Relaxed structures from a DFT study of an O vacancy near the interface of HfO2/SiO2 on Si(001)

They can include metastable forms and reference structures, such as a clean host or a free molecule. Learned potentials proposed many of the starting structures, and made any amorphous part.

A periodic cell (H4Hf33O129Si122, charge +1, net moment 1 μB), relaxed in r2SCAN:
288
Lattice="10.8885 0 0 0 10.8885 0 1.0762 -0.3654 37.9438" pbc="T T T"
O 2.851 2.724 0.113
O 8.314 8.101 0.166
Si 4.036 3.842 0.276
Si 9.463 9.251 0.253
Si 1.598 1.72 0.415
Si 2.003 7.03 0.375
Si 4.094 9.37 0.389
Si 7.207 6.955 0.49
Si 7.518 1.786 0.552
Si 9.185 3.572 0.583
Si 0.243 8.139 1.533
Si 2.832 0.04 1.597
Si 5.679 2.771 1.633
Si 8.491 0.013 1.7
Si 3.038 5.455 1.712
Si 5.631 8.191 1.716
Si 0.104 2.765 1.836
Si 8.318 5.377 1.787
Si 4.271 1.376 2.959
Si 9.784 6.794 2.989
Si 1.528 9.531 2.985
Si 7.03 9.573 3.025
Si 6.926 4.101 3.141
Si 1.559 4.16 3.057
Si 4.345 6.808 3.114
Si 9.784 1.298 3.179
Si 5.63 0.032 4.367
Si 2.928 2.743 4.358
Si 8.349 2.711 4.426
Si 0.217 5.497 4.429
Si 2.913 8.195 4.371
Si 8.4 8.173 4.352
Si 0.258 -0.044 4.478
Si 5.649 5.473 4.516
Si 4.282 9.555 5.748
Si 1.604 1.385 5.773
Si 6.976 1.374 5.767
Si 4.247 4.095 5.782
Si 9.73 4.104 5.761
Si 7.054 6.848 5.789
Si 1.566 6.859 5.77
Si 9.729 9.511 5.777
Si 2.949 0.036 7.144
Si 8.36 0.014 7.098
Si 0.212 2.745 7.117
Si 5.631 2.749 7.12
Si 2.909 5.489 7.119
Si 8.391 5.468 7.148
Si 5.66 8.207 7.121
Si 11.09 8.179 7.146
Si 4.305 1.406 8.508
Si 9.71 1.384 8.461
Si 1.556 4.138 8.476
Si 6.991 4.106 8.479
Si 4.288 6.833 8.478
Si 9.737 6.833 8.522
Si 1.561 9.555 8.483
Si 7.021 9.57 8.488
Si 11.051 0.01 9.818
Si 5.689 0.058 9.849
Si 8.339 2.734 9.834
Si 2.945 2.811 9.827
Si 5.644 5.473 9.846
Si 2.943 8.211 9.839
Si 11.093 5.471 9.867
Si 8.364 8.209 9.865
Si 1.545 1.417 11.072
Si 9.673 4.117 11.175
Si 1.573 6.856 11.198
Si 6.982 6.85 11.205
Si 4.341 9.581 11.176
Si 7.018 1.391 11.274
Si 4.31 4.136 11.258
Si 9.697 9.576 11.258
Si 2.96 0.13 12.395
Si 11.035 2.695 12.431
Si 5.672 2.764 12.647
Si 8.338 5.499 12.556
Si 2.954 5.552 12.58
Si 5.671 8.231 12.599
Si 11.103 8.214 12.565
Si 8.321 0.006 12.693
Si 1.509 4.091 13.691
Si 1.655 9.653 13.735
Si 4.269 1.361 13.932
Si 9.756 1.379 13.949
Si 9.723 6.859 13.919
Si 7.012 4.164 14.01
Si 4.239 6.974 14.003
Si 6.983 9.524 14.138
Si 2.6 2.573 15.048
Si 10.936 5.241 15.069
Si 0.547 0.236 15.151
Si 8.719 3.046 15.218
Si 5.838 5.823 15.248
Si 3.268 8.814 15.203
Si 5.08 10.441 15.233
Si 8.219 7.887 15.435
O 1.558 1.439 15.608
O 9.845 4.153 15.705
O 7.041 6.804 15.772
H 0.835 5.867 16.158
O 2.987 3.427 16.383
H 5.359 -0.028 16.639
O 8.168 2.346 16.596
O 5.036 5.448 16.623
O 11.193 10.3 16.557
O 2.481 8.684 16.677
O 8.902 8.155 16.924
Si 1.287 9.416 17.513
Si 2.58 3.463 17.938
O 6.55 3.838 17.979
O 10.028 6.007 18.048
Si 7.871 2.91 18.075
Si 5.264 4.814 18.07
O 1.088 4.102 18.172
Si 9.776 7.604 18.174
O 11.217 8.328 18.237
O 2.648 1.97 18.523
O 9.271 3.572 18.633
O 3.831 4.263 18.613
Si 10.537 4.624 18.727
O 1.975 10.316 18.674
O 7.402 1.725 19.043
O 5.722 5.881 19.214
Si 2.054 0.828 19.474
O 8.977 7.885 19.599
O 11.432 1.322 19.854
O 6.542 10.302 19.967
Si 7.472 0.723 20.285
O 10.714 4.901 20.326
O 9.064 0.368 20.456
Si 6.204 5.425 20.684
O 2.951 0.683 20.811
O 7.632 4.662 20.751
Si 10.364 1.126 21.022
Si 9.098 8.095 21.191
Hf 5.82 9.024 21.248
O 5.197 4.333 21.356
O 6.264 6.827 21.493
Hf 9.345 4.493 21.615
O 4.012 8.298 21.582
O 7.036 1.367 21.696
O 3.074 5.836 21.686
O 10.223 9.029 21.729
O 10.017 2.53 21.849
O 9.149 6.638 22.021
O 7.731 8.731 21.961
O 1.454 7.799 22.146
O 2.845 3.231 22.234
Si 3.832 4.498 22.161
O 11.05 0.378 22.297
Si 2.946 7.326 22.303
O 5.218 10.427 22.599
Hf 3.259 1.039 22.716
Hf 0.665 9.336 23.144
Hf 7.448 7.014 23.292
O 2.599 10.039 23.321
Hf 6.598 1.022 23.604
O 9.388 4.6 23.712
O 1.719 1.77 23.761
O 4.808 1.968 23.772
O 3.974 4.723 23.798
O 6.816 5.213 23.809
Hf 10.538 1.61 23.933
O 3.313 7.394 23.966
O 8.54 1.885 24.081
O 5.789 7.73 24.103
Hf 2.145 3.687 24.335
Hf 4.406 9.361 24.273
O 10.711 -0.211 24.733
O 11.377 7.902 24.676
Hf 10.308 6.099 24.778
O 8.664 7.413 24.84
Hf 7.638 3.588 24.876
O 1.37 5.519 24.927
O 6.294 10.178 24.864
Hf 5.119 5.927 25.02
O 3.807 0.253 25.281
O 11.197 3.094 25.274
O 6.686 1.616 25.718
O 5.699 4.044 25.781
Hf 2.137 7.326 25.875
Hf 4.747 2.155 26.038
O 2.88 3.001 25.977
O 3.703 8.674 26.116
O 3.657 5.921 26.394
O 6.662 6.28 26.395
O 8.684 9.677 26.541
O 9.85 5.951 26.618
Hf 10.564 10.431 26.772
Hf 6.885 10.591 26.762
O 1.546 0.747 26.922
O 8.024 3.667 26.89
Hf 8.266 7.554 26.904
O 1.271 9.083 26.885
O 10.007 1.464 27.035
Hf 3.058 10.38 27.032
Hf 0.978 2.655 27.231
O 4.885 0.563 27.479
O 6.552 8.747 27.618
Hf 6.535 4.74 27.805
O 5.114 3.135 28.026
O 1.835 6.832 27.954
O 9.913 7.84 28.145
O 10.446 3.881 28.226
O 7.428 0.953 28.286
O 2.361 3.719 28.319
Hf 8.891 2.451 28.384
Hf 3.257 5.523 28.463
O 8.015 6.05 28.533
Hf 9.955 5.783 28.843
O 5.161 6.224 28.792
O 2.789 9.569 28.95
O 10.633 10.299 28.86
Hf 11.686 8.467 28.995
Hf 5.714 1.614 29.277
O 0.967 1.83 29.357
O 7.299 3.387 29.415
Hf 5.752 8.177 29.415
O 5.474 10.362 29.804
O 3.762 1.4 29.878
O 11.152 6.846 30.133
Hf 2.415 2.898 30.224
O 9.332 1.874 30.288
O 2.948 5.046 30.359
O 7.351 8.031 30.401
Hf 10.91 0.447 30.602
Hf 3.634 10.269 30.585
O 9.55 4.645 30.742
O 4.403 8.344 30.903
O 11.757 9.306 30.897
O 5.847 2.456 31.24
Hf 7.936 3.196 31.411
O 1.963 0.791 31.609
O 1.071 3.64 31.629
Si 10.593 4.447 31.96
Si 7.718 8.306 31.957
O 3.508 3.312 32.081
O 7.078 4.879 32.077
O 9.185 7.745 32.187
Hf 11.179 7.804 32.174
O 9.889 0.057 32.28
O 2.405 7.152 32.281
O 7.497 9.867 32.279
Si 4.843 2.535 32.528
Hf 2.527 5.129 32.477
O 7.792 1.627 32.589
O 11.252 5.746 32.64
O 3.221 9.77 32.706
O 6.506 7.527 32.805
Si 8.407 0.178 32.916
O 4.271 1.044 32.877
Si 2.754 0.414 33.011
O 9.756 3.53 33.04
O 4.727 5.874 32.955
Hf 4.073 7.878 33.002
Si 6.378 5.865 33.119
O 5.451 3.261 33.849
O 11.184 8.683 33.933
O 1.927 0.715 34.322
O 2.443 5.145 34.427
O 8.232 0.007 34.533
O 7.184 5.752 34.524
Si 9.977 3.38 34.716
O 3.413 7.555 34.832
O 11.504 2.826 35.038
O 8.772 2.452 35.212
O 9.249 7.412 35.224
O 3.482 2.491 35.303
O 9.638 4.858 35.258
Si 1.952 1.908 35.443
Si 5.109 2.753 35.385
Si 10.74 8.095 35.368
O 6.187 1.518 35.522
Si 8.488 6.002 35.481
Si 2.428 6.396 35.459
Si 7.799 1.189 35.555
O 11.807 6.927 35.707
O 5.436 3.778 36.604
O 10.806 9.188 36.59
O 1.857 1.237 36.907
O 2.847 5.845 36.922
O 8.167 0.749 37.05
O 7.876 5.947 36.978
H 5.809 9.575 37.114
H 10.74 3.625 37.191
O 4.087 7.868 37.853

A periodic cell (H4Hf33O129Si122, charge +2), relaxed in HSE06:
288
Lattice="10.8885 0 0 0 10.8885 0 1.0762 -0.3654 37.9438" pbc="T T T"
O 2.855 2.71 0.113
O 8.321 8.091 0.177
Si 4.034 3.828 0.294
Si 9.463 9.243 0.279
Si 1.605 1.709 0.428
Si 2.003 7.036 0.4
Si 4.094 9.367 0.413
Si 7.209 6.954 0.51
Si 7.513 1.781 0.586
Si 9.175 3.56 0.615
Si 2.832 0.036 1.619
Si 0.242 8.135 1.558
Si 8.485 0.001 1.718
Si 5.673 2.765 1.659
Si 3.035 5.446 1.723
Si 5.631 8.184 1.734
Si 0.106 2.754 1.845
Si 8.315 5.373 1.806
Si 4.267 1.371 2.98
Si 9.782 6.788 3.006
Si 1.526 9.529 3.003
Si 7.027 9.564 3.043
Si 1.557 4.152 3.067
Si 4.345 6.798 3.125
Si 9.785 1.289 3.188
Si 6.922 4.098 3.157
Si 5.629 0.026 4.379
Si 2.925 2.739 4.371
Si 8.349 2.705 4.43
Si 0.216 5.489 4.439
Si 2.914 8.188 4.379
Si 8.399 8.166 4.365
Si 5.646 5.468 4.531
Si 0.256 10.839 4.492
Si 1.601 1.38 5.782
Si 6.976 1.37 5.772
Si 4.244 4.089 5.792
Si 9.728 4.096 5.766
Si 7.053 6.843 5.799
Si 1.565 6.854 5.775
Si 4.28 9.549 5.755
Si 9.727 9.505 5.786
Si 2.949 0.03 7.148
Si 8.358 0.01 7.101
Si 0.21 2.74 7.121
Si 5.63 2.743 7.123
Si 2.908 5.485 7.123
Si 5.658 8.203 7.126
Si 8.39 5.461 7.152
Si 11.09 8.173 7.15
Si 4.304 1.401 8.51
Si 9.709 1.379 8.463
Si 1.555 4.134 8.476
Si 6.99 4.1 8.48
Si 4.286 6.829 8.479
Si 9.737 6.827 8.522
Si 1.561 9.55 8.484
Si 7.02 9.567 8.488
Si 11.05 0.004 9.815
Si 5.689 0.053 9.847
Si 8.338 2.729 9.833
Si 2.943 2.807 9.823
Si 5.642 5.468 9.84
Si 2.943 8.208 9.838
Si 11.094 5.467 9.864
Si 8.364 8.206 9.86
Si 1.544 1.412 11.065
Si 9.675 4.112 11.168
Si 6.979 6.848 11.194
Si 1.573 6.853 11.194
Si 4.341 9.577 11.173
Si 7.018 1.386 11.27
Si 4.308 4.133 11.25
Si 9.697 9.572 11.252
Si 2.96 0.127 12.388
Si 11.035 2.689 12.422
Si 8.34 5.5 12.537
Si 5.669 2.761 12.634
Si 2.955 5.551 12.572
Si 5.673 8.226 12.59
Si 11.102 8.21 12.557
Si 8.322 0 12.685
Si 1.509 4.088 13.678
Si 1.655 9.648 13.727
Si 4.269 1.36 13.921
Si 9.756 1.373 13.94
Si 9.72 6.855 13.906
Si 7.014 4.164 13.982
Si 4.242 6.973 13.993
Si 6.986 9.517 14.124
Si 2.596 2.57 15.033
Si 10.926 5.231 15.049
Si 0.551 0.235 15.138
Si 8.713 3.046 15.194
Si 5.85 5.822 15.224
Si 3.276 8.816 15.186
Si 5.085 10.438 15.211
Si 8.218 7.881 15.426
O 1.558 1.438 15.593
O 9.836 4.148 15.688
O 7.043 6.801 15.768
H 0.813 5.849 16.151
O 2.968 3.419 16.38
H 5.364 -0.04 16.619
O 8.149 2.361 16.579
O 5.059 5.42 16.604
O 11.21 10.31 16.557
O 2.501 8.698 16.674
O 8.904 8.141 16.926
Si 1.302 9.421 17.499
Si 2.572 3.465 17.929
O 6.533 3.812 18.025
Si 7.863 2.9 18.06
Si 5.258 4.802 18.051
O 10.041 6.011 18.076
O 1.081 4.092 18.198
Si 9.793 7.608 18.163
O 11.228 8.336 18.227
O 2.658 1.98 18.54
O 9.253 3.574 18.632
O 3.82 4.273 18.6
Si 10.526 4.614 18.728
O 1.982 10.315 18.682
O 7.416 1.699 19.029
O 5.715 5.872 19.204
Si 2.059 0.829 19.463
O 9.01 7.892 19.61
O 11.441 1.322 19.859
O 6.561 10.247 19.916
Si 7.485 0.668 20.236
O 10.679 4.872 20.339
O 9.079 0.341 20.427
Si 6.183 5.398 20.665
O 2.94 0.698 20.824
O 7.601 4.636 20.791
Si 10.359 1.116 21
Si 9.084 8.077 21.198
Hf 5.81 8.951 21.159
O 5.155 4.341 21.355
O 6.236 6.795 21.488
Hf 9.324 4.479 21.628
O 3.997 8.284 21.578
O 7.04 1.26 21.672
O 3.009 5.839 21.716
O 10.003 2.514 21.843
O 10.148 9.02 21.83
O 7.688 8.687 21.943
O 9.127 6.617 22.03
O 1.428 7.853 22.119
Si 3.808 4.523 22.172
O 11.024 0.379 22.294
O 2.836 3.248 22.271
Si 2.903 7.345 22.29
O 5.279 10.326 22.582
Hf 3.233 1.08 22.706
Hf 11.538 9.368 23.151
Hf 7.42 6.988 23.28
O 2.606 10.072 23.316
Hf 6.569 0.86 23.546
O 1.666 1.799 23.722
O 4.919 1.954 23.669
O 9.39 4.604 23.755
O 3.962 4.739 23.808
O 6.824 5.174 23.846
Hf 10.491 1.648 23.896
O 8.43 1.98 23.984
O 3.259 7.431 23.953
O 5.754 7.68 24.113
Hf 4.38 9.332 24.237
Hf 2.105 3.711 24.332
O 10.65 -0.156 24.725
O 11.367 7.933 24.68
Hf 10.294 6.142 24.766
O 8.627 7.413 24.83
O 1.348 5.539 24.935
O 6.304 10.137 24.874
Hf 7.626 3.589 24.983
Hf 5.12 5.909 25.044
O 3.833 0.288 25.252
O 11.185 3.085 25.273
O 6.679 1.658 25.596
O 5.708 4.023 25.78
O 2.892 3 25.937
Hf 2.126 7.343 25.872
Hf 4.74 2.15 26.045
O 3.692 8.698 26.094
O 3.652 5.943 26.398
O 6.668 6.259 26.415
O 9.835 5.988 26.606
O 8.687 9.682 26.55
Hf 10.569 10.459 26.771
Hf 6.884 10.572 26.771
O 1.55 0.759 26.899
O 8.074 3.729 26.875
Hf 8.278 7.552 26.908
O 1.271 9.105 26.877
Hf 3.056 10.389 27.019
O 10.01 1.487 27.051
Hf 0.977 2.66 27.24
O 4.905 0.566 27.452
O 6.557 8.754 27.62
Hf 6.533 4.777 27.868
O 1.836 6.858 27.946
O 5.15 3.123 28.012
O 7.428 1.001 28.225
O 10.452 3.904 28.222
O 9.912 7.844 28.156
O 2.378 3.728 28.301
Hf 8.921 2.465 28.427
Hf 3.24 5.54 28.47
O 8.019 6.066 28.549
O 5.166 6.211 28.794
Hf 9.965 5.801 28.864
O 2.794 9.606 28.938
O 10.643 10.312 28.851
Hf 11.685 8.484 28.996
Hf 5.727 1.617 29.284
O 0.969 1.848 29.349
O 7.326 3.409 29.413
Hf 5.763 8.199 29.435
O 5.487 10.376 29.784
O 3.777 1.417 29.859
O 11.168 6.857 30.124
Hf 2.421 2.914 30.228
O 9.334 1.867 30.29
O 2.932 5.047 30.348
O 7.357 8.061 30.412
Hf 10.926 0.443 30.614
Hf 3.644 10.291 30.585
O 9.576 4.641 30.751
O 4.405 8.37 30.892
O 11.752 9.314 30.892
O 5.871 2.46 31.237
Hf 7.952 3.211 31.447
O 1.979 0.794 31.592
O 1.091 3.639 31.642
Si 10.617 4.447 31.975
Si 7.739 8.315 31.97
O 3.538 3.332 32.054
O 7.082 4.886 32.09
O 9.204 7.747 32.169
Hf 11.195 7.811 32.198
O 9.903 0.071 32.278
O 2.427 7.161 32.286
O 7.525 9.873 32.295
Si 4.857 2.543 32.525
Hf 2.552 5.141 32.499
O 7.814 1.629 32.587
O 11.28 5.753 32.629
O 3.228 9.784 32.692
O 4.275 1.049 32.836
O 6.525 7.535 32.804
Si 8.428 0.186 32.935
Si 2.762 0.424 33.007
O 4.744 5.897 32.959
Hf 4.084 7.893 33.028
O 9.771 3.542 33.051
Si 6.394 5.878 33.135
O 5.451 3.254 33.851
O 11.172 8.689 33.943
O 1.932 0.73 34.307
O 2.464 5.169 34.432
O 8.253 0.018 34.543
O 7.198 5.767 34.532
Si 9.992 3.383 34.741
O 3.426 7.568 34.837
O 11.519 2.829 35.046
O 8.787 2.448 35.206
O 9.26 7.41 35.229
O 3.493 2.478 35.291
O 9.64 4.859 35.265
Si 5.117 2.742 35.397
Si 10.742 8.102 35.389
O 6.202 1.515 35.505
Si 1.964 1.904 35.455
Si 8.496 6.007 35.505
Si 2.44 6.411 35.478
Si 7.813 1.194 35.573
O 11.82 6.938 35.689
O 5.44 3.758 36.615
O 10.811 9.18 36.611
O 1.875 1.223 36.906
O 2.849 5.865 36.934
O 7.881 5.951 36.99
O 8.169 0.771 37.066
H 5.805 9.571 37.136
H 10.701 3.596 37.207
O 4.084 7.871 37.875

A periodic cell (H4Hf33O129Si122, charge +1, net moment 1 μB), relaxed in HSE06:
288
Lattice="10.8885 0 0 0 10.8885 0 1.0762 -0.3654 37.9438" pbc="T T T"
O 2.858 2.715 0.135
O 8.323 8.102 0.196
Si 4.034 3.838 0.291
Si 9.464 9.256 0.273
Si 1.599 1.72 0.421
Si 2.006 7.046 0.382
Si 4.102 9.38 0.422
Si 7.204 6.967 0.502
Si 7.51 1.791 0.582
Si 9.175 3.565 0.619
Si 0.244 8.139 1.549
Si 2.828 0.044 1.618
Si 8.483 0.008 1.715
Si 5.672 2.771 1.66
Si 3.03 5.453 1.715
Si 5.633 8.188 1.742
Si 0.104 2.755 1.85
Si 8.308 5.379 1.8
Si 4.269 1.37 2.978
Si 9.785 6.787 2.997
Si 1.529 9.526 2.999
Si 7.033 9.565 3.045
Si 1.561 4.151 3.065
Si 4.344 6.794 3.123
Si 9.785 1.286 3.188
Si 6.924 4.098 3.157
Si 5.629 0.02 4.379
Si 2.927 2.734 4.371
Si 8.35 2.7 4.43
Si 0.215 5.483 4.435
Si 2.914 8.182 4.378
Si 8.404 8.16 4.364
Si 5.644 5.461 4.531
Si 0.256 10.831 4.49
Si 1.606 1.368 5.781
Si 6.981 1.359 5.772
Si 4.249 4.076 5.795
Si 9.732 4.085 5.765
Si 1.568 6.841 5.773
Si 7.058 6.832 5.797
Si 4.285 9.537 5.755
Si 9.733 9.492 5.788
Si 2.951 0.014 7.148
Si 8.361 -0.006 7.102
Si 0.213 2.724 7.121
Si 5.635 2.726 7.126
Si 2.909 5.469 7.123
Si 5.662 8.187 7.127
Si 8.393 5.445 7.152
Si 0.205 8.155 7.152
Si 4.313 1.377 8.512
Si 9.715 1.358 8.463
Si 1.56 4.112 8.477
Si 6.998 4.079 8.483
Si 4.293 6.807 8.479
Si 9.744 6.804 8.524
Si 1.569 9.526 8.486
Si 7.026 9.545 8.49
Si 11.055 -0.023 9.814
Si 8.345 2.704 9.836
Si 2.952 2.782 9.822
Si 5.647 5.443 9.843
Si 2.95 8.18 9.842
Si 5.693 0.023 9.853
Si 11.099 5.441 9.868
Si 8.368 8.178 9.861
Si 1.558 1.379 11.059
Si 9.685 4.082 11.174
Si 1.583 6.821 11.2
Si 6.987 6.817 11.199
Si 4.352 9.537 11.182
Si 7.026 1.356 11.271
Si 4.315 4.104 11.254
Si 9.705 9.538 11.251
Si 2.966 0.089 12.386
Si 11.054 2.654 12.418
Si 8.342 5.465 12.544
Si 5.674 2.727 12.635
Si 2.964 5.516 12.584
Si 5.681 8.183 12.608
Si 11.109 8.175 12.559
Si 8.329 -0.039 12.681
Si 1.526 4.044 13.687
Si 1.668 9.607 13.728
Si 4.278 1.315 13.915
Si 9.778 1.326 13.92
Si 9.729 6.815 13.908
Si 7.018 4.125 13.99
Si 4.255 6.922 14.022
Si 7.001 9.477 14.133
Si 2.615 2.52 15.042
Si 10.932 5.183 15.047
Si 0.56 0.187 15.143
Si 8.723 2.984 15.169
Si 3.285 8.775 15.194
Si 5.096 10.398 15.212
Si 5.86 5.766 15.269
Si 8.236 7.841 15.437
O 1.565 1.394 15.589
O 9.838 4.093 15.663
O 7.056 6.763 15.759
H 0.821 5.803 16.144
O 3.02 3.341 16.39
O 8.158 2.246 16.519
H 5.37 -0.068 16.617
O 11.214 10.259 16.555
O 5.119 5.37 16.671
O 2.506 8.661 16.672
O 8.917 8.089 16.93
Si 1.301 9.369 17.509
Si 2.583 3.393 17.936
Si 7.871 2.753 18.018
O 6.495 3.599 17.982
O 10.046 5.933 18.026
O 1.075 4.003 18.124
Si 5.296 4.671 18.094
Si 9.801 7.527 18.169
O 11.236 8.263 18.21
O 9.239 3.49 18.535
O 2.67 1.911 18.556
O 3.822 4.213 18.614
Si 10.513 4.519 18.671
O 1.976 10.261 18.688
O 7.476 1.521 18.967
O 5.857 5.655 19.266
Si 2.066 0.768 19.495
O 9.025 7.785 19.611
O 11.451 1.272 19.876
O 6.649 10.098 19.972
Si 7.532 0.559 20.239
O 10.701 4.761 20.262
O 9.121 0.252 20.451
Si 6.306 5.233 20.754
O 2.928 0.618 20.856
Si 10.389 1.035 21.035
O 7.744 4.528 20.981
Si 9.185 7.996 21.202
Hf 5.962 8.817 21.272
O 5.239 4.194 21.419
O 6.347 6.672 21.504
O 7.076 1.216 21.638
Hf 9.543 4.434 21.748
O 3.185 5.777 21.694
O 10.322 8.95 21.668
O 4.121 8.242 21.84
O 10.017 2.43 21.873
O 9.286 6.562 22.037
O 7.825 8.559 22.018
O 2.822 3.182 22.221
Si 3.863 4.403 22.198
O 1.516 7.702 22.208
O 11.046 0.305 22.327
Si 2.994 7.221 22.381
O 5.393 10.274 22.578
Hf 3.153 1.023 22.76
Hf 0.677 9.266 23.156
Hf 7.565 6.703 23.313
O 2.594 9.969 23.288
Hf 6.59 0.85 23.519
O 4.9 1.937 23.582
O 1.611 1.793 23.745
O 3.884 4.627 23.847
O 6.551 5.046 23.847
Hf 10.451 1.579 23.93
O 8.972 4.826 23.869
O 8.417 2.001 23.993
O 3.361 7.255 24.045
O 5.878 7.632 24.045
Hf 4.443 9.22 24.147
Hf 1.927 3.778 24.221
O 10.631 -0.239 24.728
O 11.416 7.871 24.7
Hf 10.37 6.072 24.788
O 8.697 7.431 24.814
O 6.24 10.165 24.897
Hf 7.524 3.605 25.025
Hf 5.065 5.928 25.007
O 3.738 0.319 25.083
O 11.037 3.118 25.24
O 1.389 5.52 25.232
O 6.603 1.689 25.528
Hf 4.579 2.169 25.72
O 2.748 3.022 25.885
O 5.604 4.008 25.912
Hf 2.161 7.338 25.986
O 3.711 8.771 26.045
O 6.683 6.286 26.358
O 3.723 6.004 26.477
O 8.623 9.772 26.536
O 9.812 5.989 26.624
Hf 6.837 -0.241 26.768
O 1.478 0.788 26.846
Hf 8.281 7.604 26.84
Hf 10.54 10.452 26.786
O 8.004 3.772 26.909
O 1.287 9.136 26.874
Hf 3.026 10.469 26.937
O 9.946 1.483 27.038
Hf 0.93 2.709 27.192
O 4.724 0.882 27.348
O 6.525 8.824 27.573
Hf 6.516 4.919 27.914
O 1.925 6.891 28.025
O 9.964 7.922 28.047
O 7.277 1.148 28.184
O 10.393 3.924 28.21
O 2.252 3.783 28.302
Hf 8.879 2.504 28.401
O 4.922 3.673 28.454
Hf 3.374 5.476 28.489
O 8.027 6.184 28.552
Hf 9.96 5.856 28.804
O 5.21 6.402 28.834
O 2.781 9.715 28.885
O 10.63 10.334 28.857
Hf 0.833 8.514 28.979
Hf 5.607 1.881 29.221
O 0.926 1.874 29.339
O 7.313 3.479 29.414
Hf 5.762 8.34 29.41
O 5.415 10.494 29.655
O 3.732 1.514 29.883
O 11.099 6.931 30.112
Hf 2.358 2.979 30.207
O 9.283 1.883 30.273
O 2.889 5.105 30.36
O 7.373 8.207 30.382
Hf 3.618 10.379 30.541
Hf 10.901 0.484 30.59
O 9.556 4.67 30.752
O 4.418 8.495 30.903
O 0.895 9.362 30.878
O 5.861 2.498 31.243
Hf 7.937 3.248 31.425
O 1.943 0.854 31.592
O 1.067 3.688 31.66
Si 7.724 8.4 31.948
O 3.521 3.393 32.047
Si 10.593 4.503 31.976
O 7.072 4.925 32.09
O 9.186 7.835 32.176
Hf 11.176 7.871 32.165
O 9.886 0.098 32.27
O 2.413 7.218 32.26
O 7.483 9.945 32.321
Si 4.832 2.596 32.514
Hf 2.534 5.194 32.473
O 7.82 1.698 32.62
O 11.258 5.817 32.617
O 3.199 9.842 32.692
O 4.245 1.111 32.843
O 6.518 7.588 32.765
Si 8.419 0.243 32.934
O 4.735 5.958 32.947
Si 2.733 0.477 32.993
Hf 4.063 7.96 32.987
O 9.769 3.598 33.072
Si 6.385 5.94 33.109
O 5.429 3.296 33.85
O 11.177 8.721 33.94
O 1.912 0.784 34.305
O 2.45 5.216 34.419
O 8.27 0.067 34.55
O 7.188 5.835 34.516
Si 9.986 3.434 34.745
O 3.417 7.623 34.821
O 11.511 2.88 35.074
O 8.79 2.5 35.242
O 9.257 7.455 35.241
O 3.486 2.516 35.316
O 9.629 4.906 35.285
Si 5.11 2.777 35.386
Si 10.746 8.136 35.378
O 6.203 1.557 35.506
Si 1.953 1.946 35.454
Si 8.483 6.055 35.491
Si 2.443 6.46 35.454
Si 7.815 1.238 35.569
O 11.823 6.981 35.711
O 5.435 3.779 36.623
O 10.804 9.209 36.615
O 1.868 1.251 36.907
O 2.862 5.897 36.911
O 7.862 5.992 36.982
O 8.156 0.794 37.067
H 10.714 3.609 37.221
H 5.822 9.586 37.152
O 4.093 7.885 37.888
